Relaxed structures from a DFT study of an adlayer of NH on Si-terminated NbSi2(10-12)

They can include metastable forms and reference structures, such as a clean host or a free molecule. Learned potentials proposed many of the starting structures, and made any amorphous part.

A slab (H15N15Nb27Si60), relaxed in rev-vdW-DF2 with the first 45 atoms held:
117
Lattice="14.3393 0 0 -4.658 10.7008 0 0 0 25" pbc="T T F"
Si 10.837 1.617 6
Si 6.56 2.243 6.037
Si -0.275 5.184 6
Si 9.787 5.81 6.037
Si 2.952 8.751 6
Si -1.325 9.377 6.037
Si 13.782 0.504 6.487
Si 2.67 4.071 6.487
Si 5.897 7.638 6.487
Nb 8.364 0.541 6.881
Si 4.105 1.081 6.863
Nb 11.592 4.108 6.881
Si 7.332 4.648 6.863
Nb 0.479 7.674 6.881
Si 10.559 8.215 6.863
Nb 0.284 2.986 7.313
Nb 3.511 6.553 7.313
Nb 6.738 10.12 7.313
Nb 1.702 0.082 7.744
Nb 4.929 3.648 7.744
Nb 8.156 7.215 7.744
Si 9.119 3.031 7.763
Si -1.993 6.598 7.763
Si 1.234 10.165 7.763
Si 12.238 1.901 8.138
Si 1.126 5.468 8.138
Si 4.353 9.035 8.138
Si 6.803 2.023 8.588
Si 2.526 2.649 8.626
Si 10.03 5.59 8.588
Si 5.753 6.216 8.626
Si -1.082 9.157 8.588
Si 8.981 9.783 8.626
Si 9.748 0.911 9.076
Si -1.364 4.478 9.076
Si 1.863 8.045 9.076
Nb 4.331 0.947 9.47
Si 0.071 1.487 9.451
Nb 7.558 4.514 9.47
Si 3.298 5.054 9.451
Nb 10.785 8.081 9.47
Si 6.525 8.621 9.451
Nb 10.589 3.393 9.901
Nb -0.523 6.96 9.901
Nb 2.704 10.526 9.901
Si 5.092 3.428 10.303
Si 8.33 6.981 10.32
Si -2.794 10.55 10.317
Nb 11.998 0.508 10.422
Nb 0.874 4.055 10.37
Nb 4.106 7.65 10.423
Si 8.225 2.299 10.667
Si 11.427 5.859 10.702
Si 0.335 9.428 10.695
Si 2.809 2.445 11.132
Si 6.037 6.029 11.139
Si 9.264 9.582 11.144
Si 1.742 6.593 11.189
Si 12.84 3.021 11.329
Si 4.984 10.159 11.27
Si 5.659 1.303 11.604
Si 8.898 4.863 11.629
Si -2.16 8.426 11.611
Si -0.827 5.546 12.048
Nb 6.858 8.421 12.044
Nb 0.4 1.299 12.052
Si 10.302 1.982 12.06
Nb 3.629 4.868 12.05
Si 2.408 9.066 12.098
Nb 3.356 0.193 12.435
Nb 6.593 3.771 12.404
Nb 9.841 7.332 12.438
Nb 7.875 0.933 12.809
Si 1.386 4.029 12.953
Nb 11.044 4.492 12.958
Nb -0.038 8.066 13.024
Si 12.533 0.487 13.244
Si 4.583 7.592 13.205
Si 3.507 2.577 13.498
Si 6.713 6.154 13.511
Si 9.955 9.714 13.508
N 1.59 0.159 13.628
N 4.839 3.713 13.605
Si 1.766 6.241 13.645
N 8.073 7.264 13.627
Si 1.171 10.6 13.659
N 0.444 2.817 13.837
N 3.571 6.274 13.834
N 6.828 9.863 13.826
Si -1.286 3.064 13.93
Si 5.094 10.175 13.86
N 7.574 2.788 14.023
N 10.955 6.42 14.045
Si 9.303 2.611 14.182
Si -1.653 6.165 14.238
N -0.322 9.921 14.152
H 1.646 0.628 14.537
H 4.898 4.2 14.505
H 8.123 7.758 14.525
N 12.498 1.598 14.646
N 4.494 8.732 14.595
H 0.859 2.494 14.721
H 3.894 5.919 14.744
H 7.144 9.465 14.723
N 9.35 0.923 14.82
H 7.006 2.619 14.859
N 10.075 3.9 14.915
N -1.611 4.515 14.879
H 10.426 6.332 14.923
N -0.768 7.405 14.909
H 3.555 8.802 15.002
H -0.698 9.915 15.102
H 11.637 1.633 15.2
H 9.429 4.584 15.327
H 12.003 4.323 15.591
H 8.833 0.74 15.688
H -0.992 7.986 15.715

A slab (H15N15Nb27Si60), relaxed in rev-vdW-DF2 with the first 45 atoms held:
117
Lattice="14.3393 0 0 -4.658 10.7008 0 0 0 25" pbc="T T F"
Si 10.837 1.617 6
Si 6.56 2.243 6.037
Si -0.275 5.184 6
Si 9.787 5.81 6.037
Si 2.952 8.751 6
Si -1.325 9.377 6.037
Si 13.782 0.504 6.487
Si 2.67 4.071 6.487
Si 5.897 7.638 6.487
Nb 8.364 0.541 6.881
Si 4.105 1.081 6.863
Nb 11.592 4.108 6.881
Si 7.332 4.648 6.863
Nb 0.479 7.674 6.881
Si 10.559 8.215 6.863
Nb 0.284 2.986 7.313
Nb 3.511 6.553 7.313
Nb 6.738 10.12 7.313
Nb 1.702 0.082 7.744
Nb 4.929 3.648 7.744
Nb 8.156 7.215 7.744
Si 9.119 3.031 7.763
Si -1.993 6.598 7.763
Si 1.234 10.165 7.763
Si 12.238 1.901 8.138
Si 1.126 5.468 8.138
Si 4.353 9.035 8.138
Si 6.803 2.023 8.588
Si 2.526 2.649 8.626
Si 10.03 5.59 8.588
Si 5.753 6.216 8.626
Si -1.082 9.157 8.588
Si 8.981 9.783 8.626
Si 9.748 0.911 9.076
Si -1.364 4.478 9.076
Si 1.863 8.045 9.076
Nb 4.331 0.947 9.47
Si 0.071 1.487 9.451
Nb 7.558 4.514 9.47
Si 3.298 5.054 9.451
Nb 10.785 8.081 9.47
Si 6.525 8.621 9.451
Nb 10.589 3.393 9.901
Nb -0.523 6.96 9.901
Nb 2.704 10.526 9.901
Si 5.077 3.42 10.329
Si 8.315 6.994 10.341
Si -2.8 10.534 10.29
Nb 12.002 0.51 10.419
Nb 0.876 4.043 10.352
Nb 4.102 7.664 10.402
Si 8.24 2.302 10.683
Si 11.412 5.872 10.723
Si 0.364 9.407 10.698
Si 5.984 6.036 11.166
Si 1.73 6.515 11.179
Si 9.237 9.531 11.172
Si 2.803 2.455 11.257
Si 12.873 3.042 11.321
Si 4.947 10.204 11.308
Si 5.72 1.258 11.545
Si 8.926 4.913 11.644
Si -2.18 8.414 11.611
Nb 0.414 1.3 12.015
Si -0.829 5.513 11.964
Nb 6.789 8.476 11.976
Si 10.333 1.964 12.063
Nb 3.594 4.856 12.065
Si 2.419 9.121 12.18
Nb 3.364 0.135 12.359
Nb 6.634 3.804 12.4
Nb 9.85 7.281 12.522
Nb 7.847 0.953 12.831
Nb 11.095 4.447 12.931
Nb 0.01 8.036 12.971
Si 7.352 6.285 13.233
Si 4.584 7.732 13.162
Si 12.592 0.503 13.264
Si 10.036 9.702 13.494
N 1.628 0.214 13.601
N 4.88 3.783 13.611
Si 1.659 3.739 13.743
Si 1.884 6.373 13.655
Si 3.946 2.311 13.786
Si -0.887 2.991 13.762
N 3.683 6.339 13.776
N 6.898 9.88 13.844
Si 5.161 10.189 13.883
Si 5.536 0.526 13.975
N 7.649 2.849 14.02
N 11.049 6.372 14.059
N -0.209 9.85 14.057
Si 9.371 2.588 14.185
Si -1.556 6.138 14.157
H 1.681 0.817 14.442
H 4.969 4.293 14.498
N 12.7 1.66 14.61
N 4.53 8.764 14.625
N -1.462 4.427 14.653
H 3.957 6.008 14.709
H 7.239 9.388 14.681
N 9.359 0.915 14.829
N 2.555 2.596 14.8
N 1.433 5.129 14.788
H 7.097 2.744 14.88
N 10.22 3.833 14.914
N -0.641 7.327 14.894
H -0.806 9.807 14.891
H 10.565 6.31 14.965
H 3.598 8.859 15.046
H 11.918 1.823 15.255
H 12.211 4.146 15.396
H 9.627 4.528 15.382
H 0.626 5.294 15.393
H 8.91 0.733 15.734
H -0.843 7.901 15.712
H 2.673 2.939 15.757

A slab (H15N15Nb27Si60), relaxed in rev-vdW-DF2 with the first 45 atoms held:
117
Lattice="14.3393 0 0 -4.658 10.7008 0 0 0 25" pbc="T T F"
Si 10.837 1.617 6
Si 6.56 2.243 6.037
Si -0.275 5.184 6
Si 9.787 5.81 6.037
Si 2.952 8.751 6
Si -1.325 9.377 6.037
Si 13.782 0.504 6.487
Si 2.67 4.071 6.487
Si 5.897 7.638 6.487
Nb 8.364 0.541 6.881
Si 4.105 1.081 6.863
Nb 11.592 4.108 6.881
Si 7.332 4.648 6.863
Nb 0.479 7.674 6.881
Si 10.559 8.215 6.863
Nb 0.284 2.986 7.313
Nb 3.511 6.553 7.313
Nb 6.738 10.12 7.313
Nb 1.702 0.082 7.744
Nb 4.929 3.648 7.744
Nb 8.156 7.215 7.744
Si 9.119 3.031 7.763
Si -1.993 6.598 7.763
Si 1.234 10.165 7.763
Si 12.238 1.901 8.138
Si 1.126 5.468 8.138
Si 4.353 9.035 8.138
Si 6.803 2.023 8.588
Si 2.526 2.649 8.626
Si 10.03 5.59 8.588
Si 5.753 6.216 8.626
Si -1.082 9.157 8.588
Si 8.981 9.783 8.626
Si 9.748 0.911 9.076
Si -1.364 4.478 9.076
Si 1.863 8.045 9.076
Nb 4.331 0.947 9.47
Si 0.071 1.487 9.451
Nb 7.558 4.514 9.47
Si 3.298 5.054 9.451
Nb 10.785 8.081 9.47
Si 6.525 8.621 9.451
Nb 10.589 3.393 9.901
Nb -0.523 6.96 9.901
Nb 2.704 10.526 9.901
Si 5.074 3.424 10.324
Si 8.317 6.994 10.312
Si -2.81 10.562 10.3
Nb 11.989 0.503 10.412
Nb 0.884 4.064 10.363
Nb 4.107 7.655 10.405
Si 8.233 2.295 10.68
Si 11.462 5.873 10.711
Si 0.359 9.428 10.68
Si 6.023 6.029 11.136
Si 9.263 9.587 11.141
Si 2.786 2.451 11.227
Si 12.863 2.995 11.176
Si 1.724 6.558 11.21
Si 4.957 10.175 11.291
Si 5.719 1.278 11.542
Si 8.943 4.879 11.584
Si -2.195 8.4 11.668
Nb 0.376 1.303 12.044
Nb 6.83 8.428 12.041
Si 10.317 1.976 12.069
Nb 3.591 4.855 12.06
Si -0.736 5.511 12.081
Si 2.424 9.156 12.167
Nb 3.376 0.151 12.369
Nb 6.612 3.794 12.407
Nb 9.797 7.331 12.441
Nb 7.847 0.979 12.846
Nb 0.062 8.092 12.931
Nb 11.055 4.516 13.018
Si 12.52 0.448 13.233
Si 4.565 7.636 13.184
Si 6.699 6.178 13.505
Si 9.977 9.724 13.502
N 1.633 0.165 13.601
Si 13.018 2.999 13.636
N 4.85 3.761 13.607
N 8.023 7.313 13.618
Si 3.689 2.436 13.741
Si 1.785 3.86 13.724
Si -2.063 6.786 13.675
N 0.43 2.751 13.847
N 3.592 6.3 13.801
Si 1.803 6.48 13.79
N 6.784 9.867 13.833
Si 5.488 0.595 13.919
Si 5.05 10.176 13.893
N 7.682 2.897 14.042
N -0.157 9.868 14.075
Si 9.385 2.569 14.23
N 10.683 6.333 14.153
H 1.699 0.655 14.502
H 4.93 4.277 14.489
H 8.098 7.784 14.525
N 12.516 1.596 14.571
N 4.484 8.72 14.619
H 0.498 2.2 14.715
H 3.893 5.94 14.716
H 7.102 9.472 14.73
N -0.943 7.345 14.778
N 9.276 0.892 14.873
H 7.111 2.747 14.882
N 10.38 3.726 14.915
N 1.457 5.14 14.869
H -0.738 9.798 14.918
H 3.536 8.781 15.009
H 11.678 1.756 15.137
H 10.326 6.338 15.112
H 0.557 5.198 15.354
H -1.105 7.906 15.616
H 10.101 4.344 15.679
H 8.783 0.716 15.756

A slab (H18N18Nb27Si60), relaxed in rev-vdW-DF2 with the first 45 atoms held:
123
Lattice="14.3393 0 0 -4.658 10.7008 0 0 0 25" pbc="T T F"
Si 10.837 1.617 6
Si 6.56 2.243 6.037
Si -0.275 5.184 6
Si 9.787 5.81 6.037
Si 2.952 8.751 6
Si -1.325 9.377 6.037
Si 13.782 0.504 6.487
Si 2.67 4.071 6.487
Si 5.897 7.638 6.487
Nb 8.364 0.541 6.881
Si 4.105 1.081 6.863
Nb 11.592 4.108 6.881
Si 7.332 4.648 6.863
Nb 0.479 7.674 6.881
Si 10.559 8.215 6.863
Nb 0.284 2.986 7.313
Nb 3.511 6.553 7.313
Nb 6.738 10.12 7.313
Nb 1.702 0.082 7.744
Nb 4.929 3.648 7.744
Nb 8.156 7.215 7.744
Si 9.119 3.031 7.763
Si -1.993 6.598 7.763
Si 1.234 10.165 7.763
Si 12.238 1.901 8.138
Si 1.126 5.468 8.138
Si 4.353 9.035 8.138
Si 6.803 2.023 8.588
Si 2.526 2.649 8.626
Si 10.03 5.59 8.588
Si 5.753 6.216 8.626
Si -1.082 9.157 8.588
Si 8.981 9.783 8.626
Si 9.748 0.911 9.076
Si -1.364 4.478 9.076
Si 1.863 8.045 9.076
Nb 4.331 0.947 9.47
Si 0.071 1.487 9.451
Nb 7.558 4.514 9.47
Si 3.298 5.054 9.451
Nb 10.785 8.081 9.47
Si 6.525 8.621 9.451
Nb 10.589 3.393 9.901
Nb -0.523 6.96 9.901
Nb 2.704 10.526 9.901
Si 5.075 3.423 10.323
Si 8.33 6.973 10.32
Si -2.805 10.546 10.282
Nb 11.995 0.511 10.417
Nb 0.865 4.078 10.378
Nb 4.115 7.65 10.415
Si 8.219 2.317 10.683
Si 11.44 5.857 10.703
Si 0.345 9.421 10.665
Si 6.023 6.02 11.138
Si 9.262 9.574 11.141
Si 2.765 2.471 11.177
Si 1.74 6.576 11.215
Si 12.846 3.03 11.325
Si 4.979 10.169 11.294
Si 5.699 1.268 11.603
Si 8.895 4.877 11.635
Si -2.187 8.414 11.59
Nb 0.404 1.286 12.013
Si 10.3 1.974 12.032
Si -0.788 5.514 12.032
Nb 6.867 8.414 12.047
Nb 3.601 4.86 12.051
Si 2.453 9.071 12.083
Nb 3.365 0.158 12.345
Nb 6.585 3.771 12.415
Nb 9.853 7.33 12.431
Nb 7.866 0.955 12.898
Nb 11.05 4.493 12.952
Nb -0.042 8.069 12.978
Si 12.571 0.497 13.221
Si 1.424 4.125 13.185
Si 4.656 7.679 13.243
Si 6.771 6.142 13.488
Si 10.033 9.732 13.494
N 1.644 0.192 13.555
N 4.824 3.665 13.63
N 8.106 7.266 13.642
Si 1.122 10.366 13.636
Si 3.622 2.402 13.753
N 0.49 2.743 13.759
N 3.683 6.324 13.812
Si 1.915 6.596 13.768
N 6.894 9.865 13.809
Si -1.216 3.045 13.914
Si 5.171 10.232 13.881
N 7.663 2.839 14.011
N 10.995 6.431 14.024
N -0.448 9.895 14.085
Si 9.395 2.674 14.184
Si -1.624 6.154 14.204
H 1.814 0.7 14.455
H 4.907 4.172 14.519
H 8.138 7.76 14.541
N 12.523 1.6 14.617
H 1.012 2.385 14.602
N 1.419 5.163 14.613
N 4.551 8.804 14.626
H 3.954 5.925 14.72
H 7.211 9.478 14.71
N 6.835 0.271 14.781
N 9.535 1.013 14.824
N -1.581 4.497 14.842
H 7.129 2.718 14.882
N 10.11 3.986 14.932
H 10.474 6.338 14.905
N -0.696 7.349 14.9
H 3.615 8.938 15.033
H -0.836 9.986 15.028
H 11.665 1.62 15.175
N 2.848 2.117 15.206
H 0.594 5.234 15.214
H 9.433 4.66 15.308
H 6.463 0.935 15.471
H 12.019 4.301 15.543
H 8.902 0.808 15.612
H -0.982 7.991 15.639
H 2.941 2.792 15.972

A slab (H18N18Nb27Si60), relaxed in rev-vdW-DF2 with the first 45 atoms held:
123
Lattice="14.3393 0 0 -4.658 10.7008 0 0 0 25" pbc="T T F"
Si 10.837 1.617 6
Si 6.56 2.243 6.037
Si -0.275 5.184 6
Si 9.787 5.81 6.037
Si 2.952 8.751 6
Si -1.325 9.377 6.037
Si 13.782 0.504 6.487
Si 2.67 4.071 6.487
Si 5.897 7.638 6.487
Nb 8.364 0.541 6.881
Si 4.105 1.081 6.863
Nb 11.592 4.108 6.881
Si 7.332 4.648 6.863
Nb 0.479 7.674 6.881
Si 10.559 8.215 6.863
Nb 0.284 2.986 7.313
Nb 3.511 6.553 7.313
Nb 6.738 10.12 7.313
Nb 1.702 0.082 7.744
Nb 4.929 3.648 7.744
Nb 8.156 7.215 7.744
Si 9.119 3.031 7.763
Si -1.993 6.598 7.763
Si 1.234 10.165 7.763
Si 12.238 1.901 8.138
Si 1.126 5.468 8.138
Si 4.353 9.035 8.138
Si 6.803 2.023 8.588
Si 2.526 2.649 8.626
Si 10.03 5.59 8.588
Si 5.753 6.216 8.626
Si -1.082 9.157 8.588
Si 8.981 9.783 8.626
Si 9.748 0.911 9.076
Si -1.364 4.478 9.076
Si 1.863 8.045 9.076
Nb 4.331 0.947 9.47
Si 0.071 1.487 9.451
Nb 7.558 4.514 9.47
Si 3.298 5.054 9.451
Nb 10.785 8.081 9.47
Si 6.525 8.621 9.451
Nb 10.589 3.393 9.901
Nb -0.523 6.96 9.901
Nb 2.704 10.526 9.901
Nb 11.965 0.488 10.318
Si 5.111 3.407 10.346
Si 8.322 7.003 10.305
Si -2.818 10.545 10.319
Nb 0.867 4.083 10.39
Nb 4.118 7.642 10.416
Si 8.189 2.303 10.721
Si 11.482 5.852 10.694
Si 0.332 9.424 10.681
Si 2.772 2.449 11.115
Si 6.024 5.989 11.147
Si 12.828 2.958 11.169
Si 9.22 9.63 11.211
Si 1.741 6.594 11.296
Si 4.979 10.196 11.331
Si 5.658 1.317 11.642
Si 8.959 4.882 11.6
Si -2.189 8.411 11.595
Nb 0.351 1.321 12.031
Si 10.284 1.942 11.993
Nb 3.61 4.854 12.028
Nb 6.855 8.447 12.029
Si 2.402 9.104 12.055
Si -0.814 5.54 12.157
Nb 3.351 0.2 12.4
Nb 9.863 7.331 12.371
Nb 6.615 3.762 12.559
Nb -0.034 8.041 12.835
Nb 7.808 0.903 12.938
Nb 11.113 4.46 12.963
Si 1.329 4.123 13.163
Si 4.606 7.718 13.171
Si 6.89 6.267 13.394
Si 3.414 2.58 13.471
N 1.561 0.18 13.551
N 4.78 3.623 13.56
N 8.186 7.37 13.64
Si 12.933 2.747 13.683
N 0.386 2.776 13.774
N 3.683 6.328 13.802
N 6.963 9.855 13.837
Si 13.071 0.181 13.861
Si 1.942 6.62 13.877
Si 5.251 10.233 13.856
N 7.784 2.78 14.039
N 10.973 6.291 14.03
Si -4.053 9.452 13.983
N -0.303 9.935 14.021
Si 9.523 2.588 14.19
Si -2.187 7.559 14.161
Si 1.428 9.731 14.168
H 1.679 0.753 14.396
H 4.958 4.16 14.429
N 6.51 5.15 14.577
N 1.328 5.186 14.612
H 8.215 7.784 14.581
N 4.635 8.789 14.592
H 0.673 2.433 14.7
H 4.076 5.941 14.674
H 7.038 9.231 14.656
N 9.588 0.946 14.848
N 1.495 8.057 14.824
N 6.889 0.303 14.902
N 12.698 1.524 14.924
H 7.282 2.734 14.936
N 10.397 3.828 14.875
H 10.376 6.241 14.864
H -0.852 9.86 14.885
H 0.392 5.293 15.023
H 7.31 4.967 15.196
N -3.059 8.657 15.241
H 3.791 8.867 15.166
H 6.279 0.994 15.356
H 8.848 0.736 15.539
H 11.87 1.543 15.522
H 1.035 7.865 15.721
H 10.378 4.301 15.776
H -2.591 9.218 15.957

A slab (H18N18Nb27Si60), relaxed in rev-vdW-DF2 with the first 45 atoms held:
123
Lattice="14.3393 0 0 -4.658 10.7008 0 0 0 25" pbc="T T F"
Si 10.837 1.617 6
Si 6.56 2.243 6.037
Si -0.275 5.184 6
Si 9.787 5.81 6.037
Si 2.952 8.751 6
Si -1.325 9.377 6.037
Si 13.782 0.504 6.487
Si 2.67 4.071 6.487
Si 5.897 7.638 6.487
Nb 8.364 0.541 6.881
Si 4.105 1.081 6.863
Nb 11.592 4.108 6.881
Si 7.332 4.648 6.863
Nb 0.479 7.674 6.881
Si 10.559 8.215 6.863
Nb 0.284 2.986 7.313
Nb 3.511 6.553 7.313
Nb 6.738 10.12 7.313
Nb 1.702 0.082 7.744
Nb 4.929 3.648 7.744
Nb 8.156 7.215 7.744
Si 9.119 3.031 7.763
Si -1.993 6.598 7.763
Si 1.234 10.165 7.763
Si 12.238 1.901 8.138
Si 1.126 5.468 8.138
Si 4.353 9.035 8.138
Si 6.803 2.023 8.588
Si 2.526 2.649 8.626
Si 10.03 5.59 8.588
Si 5.753 6.216 8.626
Si -1.082 9.157 8.588
Si 8.981 9.783 8.626
Si 9.748 0.911 9.076
Si -1.364 4.478 9.076
Si 1.863 8.045 9.076
Nb 4.331 0.947 9.47
Si 0.071 1.487 9.451
Nb 7.558 4.514 9.47
Si 3.298 5.054 9.451
Nb 10.785 8.081 9.47
Si 6.525 8.621 9.451
Nb 10.589 3.393 9.901
Nb -0.523 6.96 9.901
Nb 2.704 10.526 9.901
Si 5.076 3.412 10.323
Si -2.786 10.569 10.313
Nb 11.995 0.513 10.394
Nb 0.879 4.083 10.398
Si 8.359 6.97 10.352
Nb 4.118 7.646 10.412
Si 8.216 2.309 10.684
Si 11.416 5.87 10.713
Si 0.334 9.438 10.692
Si 2.771 2.413 11.124
Si 6.032 6.015 11.141
Si 9.235 9.554 11.146
Si 1.736 6.59 11.22
Si 12.825 3.062 11.337
Si 4.987 10.158 11.301
Si 5.637 1.278 11.647
Si -2.155 8.495 11.58
Si 8.895 4.877 11.657
Nb 0.326 1.328 11.932
Si 10.313 1.946 12.02
Nb 3.606 4.873 12.042
Si -0.808 5.5 12.009
Nb 6.873 8.416 12.024
Si 2.471 9.05 12.064
Nb 6.608 3.751 12.422
Nb 3.337 0.187 12.539
Nb 9.921 7.36 12.55
Nb 7.855 0.924 12.888
Nb 11.055 4.456 12.943
Nb -0.021 8 12.99
Si 12.543 0.573 13.154
Si 1.416 4.072 13.15
Si 4.678 7.67 13.232
Si -3.811 9.951 13.219
Si 3.598 2.631 13.374
Si 6.744 6.138 13.506
N 8.095 7.226 13.578
Si 1.149 10.267 13.645
N 4.89 3.712 13.689
N 0.566 2.65 13.764
N 3.682 6.336 13.809
Si 1.919 6.549 13.761
N 7.002 9.865 13.774
Si 5.267 10.196 13.837
Si -1.139 2.966 13.916
N 7.684 2.808 14.015
N 11.041 6.324 14.055
N -0.43 9.773 14.135
Si 9.415 2.631 14.167
Si -1.579 6.059 14.206
N 2.977 1.467 14.422
H 8.228 7.784 14.435
N 10.005 8.829 14.359
H 1.106 2.152 14.505
N 12.541 1.561 14.627
H 4.901 4.169 14.607
N 1.461 5.092 14.594
N 4.601 8.8 14.603
H 3.972 5.931 14.708
H 7.4 9.509 14.656
N 6.846 0.218 14.785
N 9.553 0.96 14.77
N -1.517 4.409 14.837
H 7.155 2.695 14.889
N 10.155 3.916 14.939
H 10.52 6.244 14.937
N -0.656 7.254 14.902
H 3.678 8.972 15.023
H -3.663 8.509 15.063
H -0.731 9.759 15.113
H 3.532 1.226 15.248
H 11.703 1.602 15.212
H 0.636 5.156 15.197
H 9.491 4.589 15.339
H 6.481 0.894 15.466
H 12.056 4.199 15.507
H 8.935 0.73 15.562
H -0.866 7.835 15.713

A slab (H21N21Nb27Si60), relaxed in rev-vdW-DF2 with the first 45 atoms held:
129
Lattice="14.3393 0 0 -4.658 10.7008 0 0 0 25" pbc="T T F"
Si 10.837 1.617 6
Si 6.56 2.243 6.037
Si -0.275 5.184 6
Si 9.787 5.81 6.037
Si 2.952 8.751 6
Si -1.325 9.377 6.037
Si 13.782 0.504 6.487
Si 2.67 4.071 6.487
Si 5.897 7.638 6.487
Nb 8.364 0.541 6.881
Si 4.105 1.081 6.863
Nb 11.592 4.108 6.881
Si 7.332 4.648 6.863
Nb 0.479 7.674 6.881
Si 10.559 8.215 6.863
Nb 0.284 2.986 7.313
Nb 3.511 6.553 7.313
Nb 6.738 10.12 7.313
Nb 1.702 0.082 7.744
Nb 4.929 3.648 7.744
Nb 8.156 7.215 7.744
Si 9.119 3.031 7.763
Si -1.993 6.598 7.763
Si 1.234 10.165 7.763
Si 12.238 1.901 8.138
Si 1.126 5.468 8.138
Si 4.353 9.035 8.138
Si 6.803 2.023 8.588
Si 2.526 2.649 8.626
Si 10.03 5.59 8.588
Si 5.753 6.216 8.626
Si -1.082 9.157 8.588
Si 8.981 9.783 8.626
Si 9.748 0.911 9.076
Si -1.364 4.478 9.076
Si 1.863 8.045 9.076
Nb 4.331 0.947 9.47
Si 0.071 1.487 9.451
Nb 7.558 4.514 9.47
Si 3.298 5.054 9.451
Nb 10.785 8.081 9.47
Si 6.525 8.621 9.451
Nb 10.589 3.393 9.901
Nb -0.523 6.96 9.901
Nb 2.704 10.526 9.901
Nb 11.968 0.472 10.281
Nb 0.861 4.073 10.339
Si 8.329 7.018 10.306
Si -2.836 10.542 10.304
Si 5.107 3.425 10.366
Nb 4.084 7.622 10.418
Si 8.224 2.316 10.704
Si 11.368 5.907 10.745
Si 0.353 9.388 10.678
Si 2.728 2.497 11.205
Si 12.881 2.887 11.193
Si 5.991 5.981 11.169
Si 9.209 9.624 11.228
Si 1.687 6.52 11.4
Si 4.975 10.224 11.354
Si 5.766 1.355 11.579
Si 8.982 4.944 11.64
Si -2.214 8.456 11.573
Si -0.947 5.312 11.908
Nb 6.797 8.447 11.923
Si 10.323 1.931 11.967
Si 2.433 9.044 12.019
Nb 0.411 1.258 12.071
Nb 3.583 4.819 12.104
Nb 3.497 0.222 12.271
Nb 6.724 3.783 12.541
Nb 9.765 7.401 12.462
Nb 7.876 0.916 12.934
Nb 11.113 4.392 12.976
Nb -0.124 8.132 12.971
Si 7.412 6.327 13.192
Si 4.657 7.733 13.168
N -0.856 6.077 13.544
N 1.803 0.194 13.594
Si 3.785 2.367 13.576
N 4.933 3.644 13.601
Si 12.974 2.569 13.658
Si -3.138 9.188 13.749
N 3.782 6.336 13.831
N 7.098 9.68 13.832
Si 5.42 10.155 13.818
Si 8.614 10.606 13.833
N 0.391 2.814 13.884
N -0.008 10.095 13.88
N 7.903 2.774 14.044
Si 1.812 3.868 14.028
Si 2.028 6.586 13.953
H -0.154 5.543 14.091
N 10.745 6.28 14.117
Si 1.669 9.736 14.148
Si 9.637 2.56 14.205
N 6.822 5.266 14.368
N 9.589 9.164 14.442
H 1.869 0.731 14.475
H 5.057 4.204 14.457
H 7.162 8.944 14.547
N 4.691 8.787 14.584
H 0.506 2.26 14.748
H 4.21 5.995 14.705
N -1.881 8.336 14.671
N 9.719 0.886 14.751
H 10.088 5.909 14.814
Si -2.021 6.56 14.845
N 1.53 8.071 14.803
H -0.52 10.164 14.764
N 12.825 1.271 14.859
H 7.392 2.71 14.935
N 10.522 3.751 14.949
N 7.095 0.277 14.977
N 2.743 2.663 14.987
H 7.509 4.918 15.046
N 1.486 5.295 14.973
H 3.917 8.893 15.243
H 9.354 8.648 15.293
H 8.964 0.646 15.427
H 6.474 0.93 15.469
H 12.043 1.249 15.519
H -1.544 8.755 15.544
H 0.748 5.398 15.699
H 1.146 7.912 15.745
H 3.225 3.031 15.813
H 11.042 3.928 15.809
N -1.364 5.865 16.179
H -1.744 5.981 17.117
